Relaxed surfaces of W2TaN (P4/nmm)

Miller indices refer to the conventional cell with roughly a = 3.1 Å, c = 11.1 Å. A slab's termination, or an adsorbate's site, needn't be the most stable one. Unless it was free, the lattice is the bulk crystal's, which may come from another functional.

A (001) slab (2 N, 2 Ta and 4 W atoms), relaxed in r2SCAN:
8
Lattice="3.1091 0 0 0 3.1091 0 0 0 24.0017" pbc="T T F"
N 2.332 2.332 7.446
Ta 0.777 0.777 7.837
W 2.332 2.332 9.635
W 0.777 0.777 11.177
W 2.332 2.332 12.825
W 0.777 0.777 14.367
Ta 2.332 2.332 16.165
N 0.777 0.777 16.556
